Relaxed structures from a DFT study of the aqueous oxidation of the Si-Si bond of Si(OSiH3)(SiH3)2-SiH3 (a cluster model of silicon under its native oxide) by peracetic acid; 3 further explicit waters, multistep oxidation

They can include metastable forms and fragments. Learned potentials proposed many of the starting structures.

The reactants' complex (2 C, 22 H, 7 O and 5 Si atoms, singlet), relaxed in B3LYP-D4 in a continuum of water:
36
pbc="F F F"
Si -2.277 -0.755 1.634
O -0.709 -0.584 1.108
Si 0.61 -1.608 0.912
Si 1.768 -1.705 2.957
Si -0.115 -3.764 0.3
Si 2.045 -0.784 -0.757
O -1.831 2.728 -0.75
O -2.242 1.403 -1.092
C -1.456 0.819 -2.022
C -1.969 -0.544 -2.371
O -0.467 1.343 -2.494
O 1.044 3.652 -2.03
O 2.05 3.35 0.489
O -0.3 2.237 1.29
H -2.841 0.597 1.816
H -2.28 -1.49 2.922
H -3.054 -1.521 0.633
H 2.928 -2.626 2.83
H 2.267 -0.355 3.335
H 0.879 -2.199 4.041
H 1.065 -4.668 0.273
H -1.1 -4.287 1.284
H -0.748 -3.756 -1.045
H 1.473 -0.961 -2.114
H 3.303 -1.573 -0.665
H 2.363 0.65 -0.542
H -1.234 2.565 0.063
H -2.105 -0.593 -3.461
H -2.91 -0.775 -1.859
H -1.201 -1.281 -2.09
H 0.448 2.881 -2.16
H 1.686 3.596 -2.754
H 1.776 3.465 -0.456
H 2.78 2.713 0.462
H -0.252 1.262 1.261
H 0.603 2.569 1.052

The products' complex (2 C, 22 H, 7 O and 5 Si atoms, singlet), relaxed in B3LYP-D4 in a continuum of water:
36
pbc="F F F"
Si -1.145 2.508 0.843
O -0.581 0.968 0.997
Si 0.492 -0.071 1.674
Si -0.674 -1.95 2.484
Si 1.753 1.052 3.315
Si 2.235 -1.882 -0.181
O 1.557 -0.517 0.478
O -1.967 0.722 -1.789
C -2.003 -0.51 -1.324
C -3.223 -0.813 -0.505
O -1.111 -1.333 -1.533
O 0.196 1.39 -3.045
O 0.461 -1.249 -3.816
O 2.193 1.744 -1.179
H -0.664 3.308 1.998
H -2.624 2.475 0.844
H -0.644 3.113 -0.41
H 0.276 -2.876 3.157
H -1.379 -2.685 1.405
H -1.67 -1.486 3.486
H 0.885 1.521 4.428
H 2.436 2.229 2.713
H 2.783 0.133 3.87
H 3.524 -2.158 0.495
H 1.315 -3.027 0.012
H 2.465 -1.626 -1.618
H 2.015 1.025 -0.541
H -4.124 -0.43 -1.006
H -3.309 -1.89 -0.324
H -3.135 -0.288 0.46
H 0.448 0.533 -3.459
H -1.093 0.946 -2.277
H -0.055 -1.358 -2.984
H 1.325 -1.645 -3.628
H 2.134 2.56 -0.658
H 0.907 1.569 -2.381

An intermediate (2 C, 22 H, 7 O and 5 Si atoms, singlet), relaxed in B3LYP-D4 in a continuum of water:
36
pbc="F F F"
Si -2.533 -0.991 3.727
O -1.263 -0.299 2.98
Si -0.6 -0.01 1.364
Si 1.282 1.045 2.287
Si -0.379 -2.274 0.718
Si -2.411 1.283 0.595
O 0.236 0.238 -0.519
O 0.418 1.646 -0.772
C 1.561 1.946 -1.391
C 1.71 3.427 -1.572
O 2.383 1.117 -1.75
O 2.664 -1.582 -1.76
O 0.793 -2.338 -3.265
O -0.845 -0.552 -2.772
H -2.063 -1.951 4.762
H -3.371 0.038 4.402
H -3.4 -1.733 2.771
H 1.881 0.158 3.327
H 2.373 1.395 1.339
H 0.89 2.302 2.989
H -0.963 -3.164 1.761
H -1.044 -2.615 -0.57
H 1.054 -2.665 0.577
H -2.211 2.732 0.888
H -2.673 1.166 -0.865
H -3.666 0.891 1.302
H -0.509 -0.232 -1.876
H 2.005 3.629 -2.612
H 0.788 3.966 -1.323
H 2.524 3.768 -0.913
H 2.551 -1.967 -0.876
H 2.494 -0.612 -1.65
H 0.458 -3.205 -2.973
H 1.59 -2.077 -2.63
H 0.025 -1.607 -3.08
H -1.747 -0.874 -2.619

A reactant or product on its own (12 H, 2 O and 5 Si atoms, singlet), relaxed in B3LYP-D4 in a continuum of water:
19
pbc="F F F"
Si -1.706 1.631 1.574
O -1.235 0.445 0.529
Si -0.069 -0.113 -0.492
Si -0.745 -2.263 -1.166
Si 0.263 1.429 -2.237
O 1.358 -0.213 0.325
Si 2.158 -0.848 1.62
H -3.151 1.456 1.841
H -0.941 1.516 2.838
H -1.461 2.963 0.967
H 0.276 -2.874 -2.057
H -2.034 -2.189 -1.905
H -0.927 -3.14 0.023
H 0.695 2.743 -1.688
H -0.995 1.623 -3.004
H 1.313 0.931 -3.165
H 1.735 -0.152 2.859
H 1.857 -2.296 1.738
H 3.609 -0.651 1.402
